Relaxed structures: amorphous SiO2/HfO2 with an oxide layer of 75% Nd and 25% Nb

Each slab has the added oxide between SiO2 below and HfO2 above. Learned potentials melted, quenched and relaxed it. DFT then relaxed only its middle, for up to 12 steps.

A slab (Hf24Nb2Nd6O110Si24), relaxed in r2SCAN:
166
Lattice="10.5 0 0 0 10.5 0 0 0 30" pbc="T T F"
O 3.003 5.303 5.455
O 2.218 7.992 5.489
O 0.328 6.162 5.689
O 0.389 10.054 5.726
O 3.007 0.001 6.018
O 3.948 2.685 6.009
Si 1.937 6.441 5.994
O 8.006 0.011 6.147
O 5.602 4.932 6.236
O 9.13 8.247 6.215
Si 4.059 4.326 6.301
Si 1.809 9.397 6.251
O 8.254 5.712 6.453
Si 9.46 9.825 6.51
Si 9.542 6.713 6.567
Si 3.913 1.186 6.728
O 5.473 0.71 6.884
Si 6.841 5.403 7.233
Si 6.946 0.243 7.39
O 2.064 6.485 7.619
O 3.537 4.511 7.782
O 1.465 8.93 7.814
O 9.767 10.467 8
O 6.519 6.773 8.056
O 10.076 6.903 8.093
O 3.166 1.264 8.173
O 7.665 1.368 8.341
O 7.048 4.171 8.288
O 6.835 9.361 8.26
Si 1.074 7.456 8.454
Si 9.141 1.09 9.016
O 5.011 2.556 9.082
Si 6.793 7.977 9.115
Si 3.93 5.248 9.205
O 3.915 6.883 9.237
O 10.055 2.446 9.251
Si 6.197 3.54 9.534
Si 3.845 1.571 9.616
O 5.347 4.865 9.928
O 1.288 7.09 10.015
O 8.126 7.587 9.972
O 2.843 4.837 10.288
O 5.72 8.297 10.257
Si 9.637 3.686 10.402
O 0.445 4.545 10.379
O 4.693 0.514 10.543
O 8.673 0.578 10.501
O 2.596 1.978 10.525
O 8.527 4.957 10.464
Si 4.286 7.662 10.61
O 6.95 2.7 10.715
Si 1.546 5.623 10.749
O 3.348 8.902 11.083
Si 8.293 6.44 11.153
Si 8.01 1.76 11.534
O 9.242 2.827 11.732
O 0.657 0.632 11.833
Si 4.14 10.15 11.811
O 4.391 6.663 11.857
O 9.639 7.029 11.929
Si 1.937 1.595 11.977
O 7.099 6.571 12.204
O 1.557 5.942 12.321
Nd 9.672 9.674 12.35
O 3.06 0.539 12.68
O 7.686 0.835 12.785
O 1.78 2.957 12.763
Si 0.362 6.776 13.036
O 5.116 9.603 12.967
Nb 5.48 6.753 13.435
O 0.803 8.293 13.357
O 5.69 5.16 14.153
O 10.375 5.831 14.237
O 3.908 7.304 14.478
O 9.456 9.953 14.648
Nd 1.204 3.745 14.73
O 6.613 7.92 14.708
Nd 2.648 9.304 14.711
Nd 6.506 10.369 14.71
O 1.102 1.391 14.929
O 6.676 2.267 15.323
O 3.435 4.484 15.713
O 9.47 2.53 15.794
Nb 10.277 0.587 15.885
O 1.707 7.578 15.87
O 4.599 9.913 16.129
O 7.716 6.017 16.213
Si 6.693 7.273 16.24
Si 7.957 2.172 16.302
Hf 3.153 6.337 16.312
Nd 10.045 6.907 16.298
Nd 5.747 4.318 16.355
O 8.157 0.554 16.575
O 1.127 9.968 16.594
O 1.043 5.139 16.669
O 5.208 6.719 16.676
O 7.249 8.499 17.149
O 7.511 3.087 17.564
Hf 4.553 9.809 18.106
O 10.009 0.642 18.264
O 2.881 8.586 18.265
O 10.01 8.592 18.262
O 3.023 0.606 18.418
O 2.899 5.951 18.358
O 6.379 0.263 18.5
O 9.801 5.955 18.463
Hf 8.234 9.779 18.469
Hf 1.166 4.787 18.648
O 6.563 5.425 18.584
Hf 1.267 9.808 18.677
O 10.095 3.417 18.782
Hf 8.304 4.493 18.907
O 4.914 2.799 19.372
O 2.054 3.255 19.416
O 5.007 8.238 19.425
O 8.02 8.258 19.835
Hf 3.09 7.222 19.882
Hf 6.398 1.69 19.966
Hf 9.889 1.817 19.951
Hf 3.23 1.861 19.973
Hf 6.375 6.859 19.953
Hf 9.914 7.316 19.981
O 8.041 2.972 20.199
O 1.217 8.38 20.151
O 8.33 0.45 20.298
O 1.168 0.693 20.361
O 1.151 5.867 20.39
O 4.761 0.481 20.528
O 8.285 5.802 20.505
O 4.639 5.958 20.529
O 2.964 1.735 22.103
O 6.461 1.736 22.099
O 9.962 1.737 22.1
O 2.964 6.982 22.086
O 6.467 6.986 22.085
O 9.97 6.983 22.084
O 2.967 4.453 22.286
O 6.465 4.456 22.278
O 9.966 4.455 22.284
O 2.965 9.708 22.29
O 6.464 9.709 22.294
O 9.967 9.709 22.288
Hf 1.216 0.324 22.582
Hf 4.715 0.325 22.586
Hf 8.216 0.325 22.583
Hf 1.217 5.57 22.566
Hf 4.716 5.572 22.565
Hf 8.216 5.574 22.564
Hf 2.966 2.988 23.684
Hf 6.465 2.991 23.679
Hf 9.964 2.989 23.682
Hf 2.965 8.231 23.674
Hf 6.466 8.233 23.675
Hf 9.967 8.232 23.671
O 1.215 6.934 24.042
O 4.719 6.94 24.037
O 8.218 6.94 24.037
O 1.211 1.69 24.056
O 4.717 1.693 24.059
O 8.213 1.695 24.055
O 1.216 4.133 24.1
O 4.717 4.137 24.1
O 8.213 4.139 24.098
O 1.215 9.377 24.103
O 4.712 9.38 24.109
O 8.219 9.381 24.104

A slab (Hf24Nb2Nd6O110Si24), relaxed in r2SCAN:
166
Lattice="10.5 0 0 0 10.5 0 0 0 29" pbc="T T F"
O 7.656 1.917 5.142
O 2.867 2.865 5.107
O 5.545 3.432 5.074
O 0.218 3.483 5.069
O 0.972 0.906 5.205
O 0.403 8.743 5.262
O 8.999 10.304 5.262
O 10.279 6.094 5.379
O 8.203 4.44 5.478
Si 1.363 2.436 5.596
Si 7.058 3.302 5.69
Si 9.795 4.607 5.829
O 2.228 7.192 5.792
Si 0.024 10.211 5.784
Si 7.805 0.562 6.007
Si 4.264 2.882 5.953
Si 0.621 7.326 6.002
O 6.435 10.212 6.003
O 4.045 9.175 6.252
O 4.459 1.349 6.482
Si 3.308 7.849 6.801
Si 5.028 10.358 6.785
O 4.31 6.599 7.091
O 1.403 2.57 7.217
O 4.238 3.925 7.21
O 6.815 3.069 7.261
O 10.083 4.404 7.441
O 0.079 10.281 7.421
O 8.265 0.832 7.552
O 2.075 5.135 7.622
O 0.199 7.421 7.587
Si 3.682 5.298 7.844
Si 1.043 3.939 8.017
O 2.537 8.238 8.189
O 5.268 10.115 8.364
Si 9.358 0.05 8.473
Si 1.152 7.709 8.846
Si 6.833 3.254 8.947
O 8.637 9.176 8.928
O 6.81 4.819 9.383
O 3.994 5.573 9.415
O 1.008 3.63 9.538
O 9.875 0.867 9.736
O 5.52 2.535 9.71
O 8.22 2.764 9.661
O 1.304 6.353 9.73
O 0.659 8.792 9.931
Si 5.215 9.662 9.896
O 4.506 8.219 10.07
O 7.794 7.069 10.174
Si 8.02 8.65 10.323
Si 4.341 6.677 10.57
O 6.666 9.506 10.582
O 4.375 0.327 10.701
Si 9.172 1.963 10.716
Si 7.107 5.705 10.73
Si 4.532 2.007 10.928
O 2.923 2.494 10.885
Si 1.491 3.263 11.005
Si 1.591 6.207 11.319
O 5.654 6.167 11.329
O 0.128 2.491 11.496
Si 0.17 8.664 11.493
O 9.062 8.915 11.541
O 3.092 6.759 11.604
O 1.562 4.672 11.818
O 7.931 5.01 11.923
O 8.432 1.425 11.996
O 0.492 7.149 12.021
O 4.962 2.172 12.447
O 0.917 9.758 12.358
Nd 3.311 10.195 12.976
Nd 10.16 0.928 13.44
Hf 7.976 4.901 13.962
O 1.942 0.838 14.135
O 1.061 3.218 14.208
O 5.92 4.744 14.338
O 3.517 8.327 14.268
O 5.224 10.464 14.37
Nd 5.684 2.234 14.685
O 1.175 6.739 14.719
O 7.934 6.591 14.777
O 7.789 3.08 14.912
Si 2.673 7.226 15.108
Nb 1.079 4.754 15.173
O 3.303 5.7 15.158
O 9.733 4.766 15.271
O 9.71 0.545 15.63
Nb 5.144 5.343 15.927
Hf 4.957 9.217 15.881
O 5.469 7.242 15.982
Nd 1.394 1.538 16.162
O 4.409 3.57 16.314
O 3.543 0.199 16.486
O 7.03 9.526 16.497
O 2.831 7.88 16.586
O 1.696 3.937 16.732
Nd 8.04 7.293 16.908
Hf 8.508 0.214 17.243
Nd 8.465 3.677 17.222
O 6.606 5.21 17.256
O 7.175 1.762 17.508
O 9.945 1.904 17.837
O 9.531 5.636 17.901
O 9.581 9.074 17.879
O 4.136 5.632 18.007
O 4.799 9.045 18.075
Hf 3.342 3.667 18.299
O 4.654 2.053 18.395
Hf 3.585 0.284 18.461
O 2.137 1.716 18.454
Hf 3.267 7.513 18.497
O 2.228 9.381 19
O 1.493 6.968 19.052
O 6.959 7.219 19.086
O 7.359 0.004 19.324
Hf 6.327 1.859 19.427
O 7.024 3.749 19.414
O 1.636 4.027 19.35
Hf 5.89 5.43 19.403
Hf 0.149 5.516 19.505
Hf 0.293 8.889 19.485
Hf 0.447 2.188 19.552
Hf 6.142 8.95 19.651
O 10.222 0.281 20.039
O 9.72 3.711 20.047
O 4.442 4.024 20.002
O 4.829 0.18 20.089
O 4.582 7.291 20.063
O 9.738 7.292 20.128
O 0.576 2.015 21.686
O 5.825 2.014 21.684
O 0.578 5.515 21.687
O 5.828 5.516 21.686
O 0.577 9.014 21.685
O 5.827 9.014 21.686
O 3.298 2.013 21.88
O 8.549 2.012 21.88
O 3.298 5.511 21.881
O 8.549 5.511 21.881
O 3.299 9.01 21.881
O 8.548 9.011 21.881
Hf 4.412 0.262 22.169
Hf 9.662 0.262 22.168
Hf 4.412 3.761 22.169
Hf 9.664 3.761 22.169
Hf 4.413 7.261 22.17
Hf 9.663 7.262 22.17
Hf 1.826 2.01 23.269
Hf 7.076 2.01 23.27
Hf 1.827 5.51 23.272
Hf 7.077 5.51 23.271
Hf 1.827 9.008 23.271
Hf 7.077 9.009 23.27
O 0.531 0.264 23.643
O 5.78 0.265 23.642
O 0.53 3.764 23.643
O 5.781 3.764 23.641
O 0.53 7.265 23.645
O 5.78 7.264 23.645
O 2.972 0.26 23.692
O 8.222 0.26 23.692
O 2.973 3.76 23.695
O 8.223 3.76 23.694
O 2.971 7.258 23.694
O 8.221 7.259 23.693

A slab (Hf24Nb2Nd6O110Si24), relaxed in r2SCAN:
166
Lattice="10.5 0 0 0 10.5 0 0 0 29" pbc="T T F"
O 1.528 5.65 5.039
O 10.086 7.745 5.138
O 2.357 2.89 5.24
O 7.409 8.107 5.226
O 4.692 8.739 5.179
O 2.846 0.21 5.287
O 0.362 1.265 5.314
O 3.949 4.829 5.664
Si 0.961 7.053 5.72
O 2.122 8.178 5.659
O 8.904 10.155 5.708
Si 1.901 1.433 5.802
Si 2.369 4.428 5.794
O 8.444 2.309 5.939
Si 8.849 8.543 5.859
Si 3.306 9.261 5.886
O 6.804 4.389 5.952
Si 5.981 8.136 5.99
Si 9.491 1.085 6.159
Si 5.364 5.053 6.433
O 5.612 6.641 6.473
Si 8.04 3.655 6.763
O 9.398 4.539 7.015
O 1.598 4.3 7.249
O 0.579 6.617 7.237
O 6.166 9.104 7.298
O 1.927 1.31 7.435
O 8.875 8.168 7.433
O 3.611 9.394 7.486
O 9.86 1.13 7.747
Si 0.256 5.11 7.753
O 5.057 4.369 7.864
O 7.438 3.297 8.24
Si 4.966 9.235 8.377
Si 0.757 1.27 8.551
Si 6.126 3.902 8.987
Si 8.963 8.228 9.049
O 0.061 5.199 9.341
O 4.88 7.911 9.325
O 1.153 10.472 9.42
O 5.069 10.491 9.406
O 0.785 2.502 9.529
O 8.22 6.887 9.497
O 0.012 8.15 9.473
O 5.422 2.806 9.93
O 8.284 9.422 9.932
O 6.455 5.125 9.964
Si 1.081 9.079 10.234
O 2.492 8.308 10.259
Si 7.5 6.099 10.7
Si 3.994 7.93 10.697
O 2.915 3.273 10.763
Si 10.288 5.186 10.916
Si 5.161 0.072 11.037
Si 1.412 2.752 10.987
Si 4.423 2.89 11.195
O 9.253 0.98 11.306
O 8.701 5.121 11.343
Si 8.197 10.257 11.338
O 4.037 6.497 11.408
O 6.681 0.27 11.489
O 0.363 3.82 11.534
O 4.574 9.163 11.628
O 4.396 1.346 11.704
O 0.617 9.426 11.729
O 0.586 6.314 11.78
O 6.899 6.946 11.896
O 1.384 1.622 12.152
O 4.917 4.05 12.248
Si 4.179 5.481 12.668
Nb 0.014 0.435 12.782
O 8.57 9.606 12.816
O 2.648 4.991 13.039
Si 1.203 5.77 13.214
Nd 8.303 3.914 13.905
O 0.189 4.727 13.889
O 4.85 6.215 13.94
Nd 7.197 7.833 13.98
O 9.638 1.712 14.076
O 1.602 6.997 14.18
O 0.945 10.203 14.212
O 9.406 7.345 14.728
O 7.542 5.767 15.121
O 6.996 2.733 15.195
Nd 1.012 2.966 15.201
Hf 0.631 8.492 15.251
Nd 7.98 0.651 15.674
Nd 3.473 6.358 15.773
O 6.508 9.289 15.759
O 2.627 4.209 15.998
O 9.694 4.288 16.082
O 9.709 9.659 16.112
O 2.419 8.456 16.175
Nb 9.035 6.177 16.259
O 0.114 7.251 16.98
Nd 6.295 3.553 17.31
O 0.963 2.367 17.529
O 8.055 7.507 17.46
O 8.339 2.213 17.572
O 4.309 2.41 17.637
O 4.565 7.67 17.56
O 4.405 5.103 17.674
O 8.188 5.031 17.838
Hf 6.19 8.969 17.82
O 4.578 10.248 17.795
O 7.91 10.157 17.899
O 0.984 4.877 18.035
Hf 9.657 9.005 18.048
Hf 2.926 9.057 18.019
O 1.047 9.937 17.999
Hf 2.793 3.712 18.063
Hf 9.802 3.62 18.191
O 2.588 7.448 19.162
Hf 1.033 1.04 19.325
Hf 4.549 1.179 19.303
O 6.31 2.253 19.283
Hf 4.581 6.31 19.283
Hf 7.979 1.109 19.361
Hf 0.923 6.295 19.398
Hf 7.928 6.34 19.379
O 6.301 7.577 19.38
O 2.675 2.249 19.541
O 9.763 7.483 19.468
O 9.833 2.218 19.643
O 6.241 5.08 19.749
O 9.706 4.944 19.844
O 2.863 4.988 19.789
O 2.834 10.242 19.782
O 9.715 10.21 19.761
O 6.232 10.261 19.782
O 1.008 0.894 21.449
O 1.011 6.143 21.449
O 4.51 6.143 21.446
O 8.009 6.145 21.448
O 4.509 0.893 21.451
O 8.011 0.896 21.451
O 1.014 3.617 21.645
O 4.512 3.616 21.646
O 8.012 3.618 21.644
O 1.016 8.868 21.647
O 4.512 8.866 21.647
O 8.012 8.868 21.645
Hf 2.763 4.731 21.933
Hf 6.262 4.732 21.932
Hf 9.763 4.732 21.931
Hf 2.765 9.982 21.936
Hf 6.262 9.982 21.936
Hf 9.764 9.981 21.934
Hf 1.012 2.145 23.034
Hf 4.512 2.146 23.035
Hf 8.013 2.146 23.034
Hf 1.013 7.395 23.033
Hf 4.512 7.394 23.033
Hf 8.011 7.396 23.033
O 9.762 0.849 23.406
O 2.76 0.853 23.406
O 6.262 0.853 23.406
O 2.764 6.103 23.403
O 6.26 6.102 23.403
O 9.761 6.1 23.403
O 2.763 3.294 23.463
O 6.263 3.294 23.46
O 9.762 3.291 23.456
O 2.763 8.543 23.465
O 6.262 8.543 23.461
O 9.763 8.54 23.457

A slab (Hf24Nb2Nd6O110Si24), relaxed in r2SCAN:
166
Lattice="10.5 0 0 0 10.5 0 0 0 30" pbc="T T F"
O 2.196 9.582 5.471
O 3.457 1.497 5.61
O 4.907 9.695 5.629
O 2.229 6.995 5.756
O 3.56 4.339 5.853
O 10.252 8.343 5.986
Si 3.481 10.419 6.041
Si 1.383 8.343 6.19
O 7.583 8.795 6.241
Si 3.714 2.834 6.54
Si 2.72 5.62 6.52
Si 6.082 9.27 6.706
O 9.355 0.16 6.826
O 10.402 2.577 6.751
O 1.267 4.969 6.84
Si 9.071 9.065 6.897
O 5.261 2.635 7.06
O 6.335 0.138 7.521
Si 0.986 3.529 7.514
Si 9.438 1.567 7.607
O 2.467 2.821 7.637
O 5.471 8.047 7.57
O 3.37 10.364 7.681
O 7.912 2.169 7.76
O 3.667 6.087 7.766
O 1.453 8.596 7.796
Si 6.341 1.71 7.876
O 9.073 8.654 8.485
Si 4.519 7.212 8.578
Si 2.511 9.425 8.699
O 0.241 3.894 8.888
O 10.253 1.353 9.001
O 9.43 6.233 9.226
O 3.45 8.221 9.289
O 5.969 1.966 9.418
Si 8.998 7.701 9.781
Si 10.461 5.125 9.86
O 5.303 6.604 9.876
O 1.651 10.114 9.886
O 1.549 5.636 10.045
Si 0.785 1.017 10.176
O 1.95 2.147 10.237
O 7.448 7.846 10.228
Si 5.565 1.928 10.953
Si 6.194 7.294 11.057
O 9.798 7.983 11.175
O 5.128 0.412 11.332
O 4.27 2.839 11.251
O 9.922 4.713 11.305
Si 2.12 5.387 11.514
O 0.018 0.827 11.559
Si 2.747 2.471 11.606
O 6.776 2.372 11.934
O 3.532 6.13 11.951
O 5.51 8.477 11.953
O 2.105 3.903 12.154
O 6.792 6.328 12.256
O 1.277 6.392 12.509
Nd 0.615 9.361 12.502
Si 5.681 9.979 12.523
O 2.355 1.401 12.709
O 7.263 10.437 12.828
Nd 9.362 6.073 12.938
O 2.7 8.628 12.912
Si 7.528 1.586 13.15
Si 2.76 7.072 13.052
O 8.963 2.106 13.471
Nd 0.67 2.195 13.937
Si 6.383 6.389 13.902
O 4.95 10.381 13.951
O 4.963 5.787 14.222
O 7.548 5.328 14.445
O 0.022 7.574 14.403
O 6.607 1.678 14.527
O 10.411 4.603 14.508
O 6.772 7.846 14.479
O 10.427 0.001 14.622
O 3.938 2.51 14.607
O 2.599 6.6 14.637
Si 4.985 1.344 14.811
Si 1.29 7.306 15.346
Nd 7.011 9.677 15.72
Nd 3.824 4.595 15.759
O 1.783 8.719 15.971
O 1.581 3.539 16.206
O 1.767 0.921 16.292
O 5.715 3.437 16.344
Nb 10.432 4.569 16.31
Hf 7.272 4.68 16.336
Nb 0.414 10.011 16.34
O 5.105 0.785 16.372
O 9.008 3.277 16.459
O 9.1 9.154 16.624
O 1.082 6.33 16.659
O 8.967 5.886 16.86
O 5.99 6.024 16.973
O 6.866 8.563 17.849
O 10.378 0.852 17.861
O 7.391 1.106 17.867
Hf 1.785 2.097 17.875
Hf 5.571 2.115 17.877
O 3.483 5.809 18.049
O 3.611 3.001 18.128
Hf 8.951 7.591 18.14
O 0.462 8.756 18.168
O 0.243 3.486 18.309
O 7.225 3.603 18.319
O 3.65 8.387 18.341
Hf 8.92 2.286 18.502
Hf 5.398 7.181 18.492
Hf 1.914 7.182 18.607
O 10.413 6.375 19.032
O 4.985 0.624 19.208
O 7.559 6.477 19.189
O 2.039 0.566 19.314
Nd 7.119 10.087 19.644
Hf 3.651 4.492 19.715
Hf 0.182 10.062 19.746
Hf 3.648 9.789 19.797
Hf 6.993 4.747 19.943
O 9.131 0.933 20.013
Hf 0.36 4.684 19.965
O 5.231 5.818 19.978
O 9.065 8.692 19.995
O 2.085 5.84 20.119
O 5.41 3.323 20.235
O 8.939 3.69 20.237
O 1.931 3.329 20.286
O 1.866 8.603 20.293
O 5.352 8.588 20.285
O 0.174 9.77 21.938
O 3.67 9.769 21.937
O 7.173 9.77 21.939
O 0.174 4.522 21.955
O 3.673 4.521 21.957
O 7.175 4.522 21.956
O 0.175 1.999 22.146
O 3.678 1.996 22.146
O 7.177 1.998 22.147
O 0.174 7.244 22.138
O 3.675 7.244 22.14
O 7.175 7.244 22.139
Hf 1.927 3.113 22.442
Hf 5.426 3.113 22.443
Hf 8.925 3.114 22.442
Hf 1.925 8.361 22.422
Hf 5.425 8.361 22.422
Hf 8.925 8.36 22.422
Hf 0.176 0.524 23.525
Hf 3.676 0.522 23.525
Hf 7.177 0.524 23.526
Hf 0.174 5.78 23.535
Hf 3.674 5.781 23.536
Hf 7.174 5.78 23.536
O 1.923 4.488 23.911
O 5.425 4.489 23.91
O 8.923 4.488 23.911
O 1.926 9.735 23.89
O 5.423 9.735 23.889
O 8.928 9.733 23.89
O 1.926 1.674 23.962
O 5.428 1.673 23.964
O 8.926 1.673 23.964
O 1.924 6.93 23.955
O 5.425 6.931 23.957
O 8.924 6.93 23.957

A slab (Hf24Nb2Nd6O110Si24), relaxed in r2SCAN:
166
Lattice="10.5 0 0 0 10.5 0 0 0 30" pbc="T T F"
O 2.8 1.732 5.389
O 3.78 4.45 5.482
O 2.109 9.531 5.621
O 5.702 6.305 5.737
O 2.849 6.98 5.814
Si 4.111 5.93 6.133
Si 3.501 2.99 6.171
O 8.087 7.658 6.207
Si 2.239 0.499 6.319
O 0.204 7.961 6.519
Si 1.842 8.138 6.463
O 8.111 5.045 6.61
Si 7.133 6.383 6.609
O 0.777 1.049 6.746
O 4.866 2.257 6.661
O 9.102 10.183 6.725
O 8.94 2.442 7.034
Si 9.228 8.556 6.977
Si 9.775 1.052 7.334
O 2.535 3.349 7.436
O 3.264 0.193 7.601
Si 8.142 3.76 7.635
O 4.159 5.885 7.757
O 6.579 3.515 7.913
O 2.259 8.384 8.032
Si 5.511 2.351 8.136
O 6.653 6.576 8.151
O 4.837 8.443 8.165
Si 3.508 9.333 8.495
Si 5.133 6.892 8.6
O 8.918 8.432 8.567
O 6.283 1.079 8.781
O 9.939 0.973 8.954
Si 2.794 3.078 9.005
O 8.663 4.085 9.146
O 4.367 2.756 9.204
Si 9.392 9.867 9.46
O 2.417 4.503 9.8
O 2.063 1.974 9.995
O 3.521 9.759 10.014
O 5.072 6.67 10.201
Si 6.888 0.842 10.282
O 0.168 9.338 10.269
O 8.061 10.238 10.287
Si 7.912 3.81 10.561
O 7.459 2.265 10.796
O 6.605 4.7 10.876
O 10.246 6.773 10.937
O 5.75 0.197 11.232
Si 6.193 6.214 11.337
Si 2.431 4.728 11.414
O 7.404 7.254 11.384
Si 4.257 10.115 11.396
Si 0.196 8.262 11.482
O 9.101 4.205 11.558
Si 2.277 1.897 11.652
Si 9.983 5.493 11.918
O 3.229 6.069 11.895
O 3.024 3.339 12.028
O 1.74 8.179 11.994
O 3.364 0.75 12.096
O 0.998 4.905 12.182
O 4.287 8.712 12.229
Si 3.131 7.593 12.519
O 1.003 1.663 12.576
O 9.86 8.848 12.695
O 5.658 6.129 12.958
O 9.49 6.011 13.34
Nd 7.969 7.937 13.47
O 3.141 7.379 14.132
O 8.244 10.244 14.184
Nd 10.297 0.926 14.328
Nb 4.531 5.561 14.529
O 2.871 4.745 14.594
Nd 0.881 6.039 14.705
O 5.263 3.924 15.041
O 9.461 2.977 15.226
O 9.45 7.479 15.306
O 6.139 9.201 15.3
O 0.859 9.616 15.443
Si 7.431 10.132 15.586
Nd 3.094 2.771 15.975
O 4.841 6.497 16.101
Nd 3.93 8.931 16.087
Nd 7.11 3.35 16.211
O 7.572 1.113 16.261
O 4.482 0.879 16.426
O 1.297 1.516 16.376
O 0.919 4.455 16.484
Nb 10.219 8.59 16.49
Si 9.943 3.77 16.573
O 1.325 7.257 16.613
O 8.757 4.939 16.702
O 8.432 9.436 16.717
O 9.62 2.68 17.801
O 3.495 7.596 18.04
O 6.525 2.176 18.186
O 3.163 2.257 18.207
O 6.546 4.767 18.185
O 3.187 4.95 18.17
O 6.677 7.319 18.24
O 9.849 7.553 18.155
O 3.04 10.11 18.195
O 10.228 10.244 18.21
Hf 8.221 0.797 18.347
Hf 1.452 0.909 18.297
Hf 1.45 6.108 18.321
O 6.502 10.142 18.381
Hf 4.835 0.933 18.488
Hf 4.94 6.223 18.496
Hf 8.325 6.087 18.573
O 10.211 5.136 18.715
O 1.185 2.347 19.703
O 1.405 7.585 19.711
Hf 6.559 3.449 19.809
Hf 10.025 3.482 19.821
Hf 3.117 3.595 19.786
Hf 6.65 8.672 19.804
Hf 3.149 8.758 19.775
Hf 10.123 8.791 19.815
O 8.354 2.239 19.912
O 4.832 2.347 20.047
O 8.392 7.543 20.114
O 4.905 7.555 20.072
O 8.406 10.087 20.125
O 8.229 4.819 20.218
O 4.858 4.885 20.185
O 1.377 10.091 20.227
O 4.759 10.123 20.204
O 1.548 4.859 20.274
O 3.112 3.705 21.902
O 6.612 3.704 21.904
O 10.112 3.705 21.905
O 3.113 8.953 21.903
O 6.612 8.954 21.903
O 10.111 8.955 21.902
O 3.113 0.981 22.098
O 6.613 0.981 22.1
O 10.112 0.982 22.099
O 3.113 6.231 22.1
O 6.614 6.23 22.1
O 10.114 6.233 22.096
Hf 1.362 5.119 22.388
Hf 4.862 5.119 22.388
Hf 8.363 5.118 22.387
Hf 1.361 10.369 22.385
Hf 4.863 10.368 22.387
Hf 8.361 10.37 22.387
Hf 3.113 2.454 23.486
Hf 6.612 2.456 23.488
Hf 10.113 2.454 23.488
Hf 3.113 7.705 23.487
Hf 6.614 7.703 23.487
Hf 10.113 7.704 23.485
O 1.362 1.308 23.91
O 4.862 1.308 23.912
O 8.363 1.31 23.912
O 1.365 3.749 23.86
O 4.858 3.749 23.86
O 8.359 3.75 23.862
O 1.361 6.558 23.912
O 4.863 6.558 23.912
O 8.365 6.558 23.912
O 1.361 8.999 23.858
O 4.862 8.999 23.86
O 8.361 8.999 23.86
